Relaxed structures: InOBr on SnS

In the stack, the two sheets are strained by up to about 3% to share a cell.

The stack (Br16In16O16S14Sn14), relaxed in r2SCAN+rVV10:
76
Lattice="8.9711 0 0 2.8746 13.3047 0 0 0 26.3193" pbc="T T F"
Sn 2.668 0.764 7.002
Sn 8.203 2.665 6.994
Sn 4.77 4.566 6.997
Sn 10.308 6.466 6.986
Sn 6.869 8.372 6.992
Sn 3.441 10.27 6.993
Sn 8.976 12.175 7
S 0.102 0.182 7.426
S 5.638 2.083 7.429
S 2.205 3.982 7.416
S 7.739 5.886 7.395
S 4.308 7.787 7.422
S 9.846 9.69 7.407
S 6.412 11.586 7.437
S 2.873 1.137 9.546
S 8.399 3.031 9.533
S 4.973 4.933 9.54
S 1.538 6.826 9.523
S 7.076 8.733 9.536
S 3.644 10.633 9.537
S 9.176 12.535 9.546
Sn 7.548 5.533 9.934
Sn 9.651 9.314 9.939
Sn 5.44 1.729 9.976
Sn 1.991 3.622 9.956
Sn 4.099 7.415 9.962
Sn 6.211 11.218 9.98
Sn 11.743 13.117 9.967
Br 4.79 0.166 13.414
Br 8.52 1.837 13.411
Br 3.289 3.493 13.428
Br 6.982 5.15 13.438
Br 1.744 6.823 13.411
Br 5.482 8.492 13.422
Br 9.188 10.162 13.434
Br 3.947 11.811 13.416
In 0.308 0.172 15.373
In 4.035 1.831 15.377
In 7.757 3.49 15.38
In 2.508 5.16 15.377
In 6.23 6.825 15.383
In 9.956 8.484 15.378
In 4.708 10.149 15.376
In 8.429 11.813 15.381
O 2.171 1 16.032
O 5.895 2.661 16.039
O 9.619 4.327 16.033
O 4.368 5.991 16.034
O 8.095 7.653 16.034
O 2.847 9.315 16.033
O 6.568 10.979 16.039
O 10.294 12.644 16.034
O 4.795 0.17 16.694
O 8.521 1.832 16.695
O 3.271 3.498 16.697
O 6.994 5.16 16.698
O 1.747 6.822 16.693
O 5.47 8.485 16.697
O 9.196 10.147 16.7
O 3.945 11.813 16.692
In 6.658 1.001 17.356
In 1.411 2.665 17.355
In 5.133 4.328 17.355
In 8.856 5.991 17.355
In 3.609 7.655 17.356
In 7.333 9.318 17.356
In 11.056 10.981 17.354
In 5.807 12.644 17.354
Br 2.173 1.003 19.304
Br 5.896 2.666 19.306
Br 9.62 4.329 19.304
Br 4.372 5.993 19.304
Br 8.095 7.656 19.304
Br 2.848 9.319 19.304
Br 6.571 10.983 19.306
Br 10.295 12.645 19.305
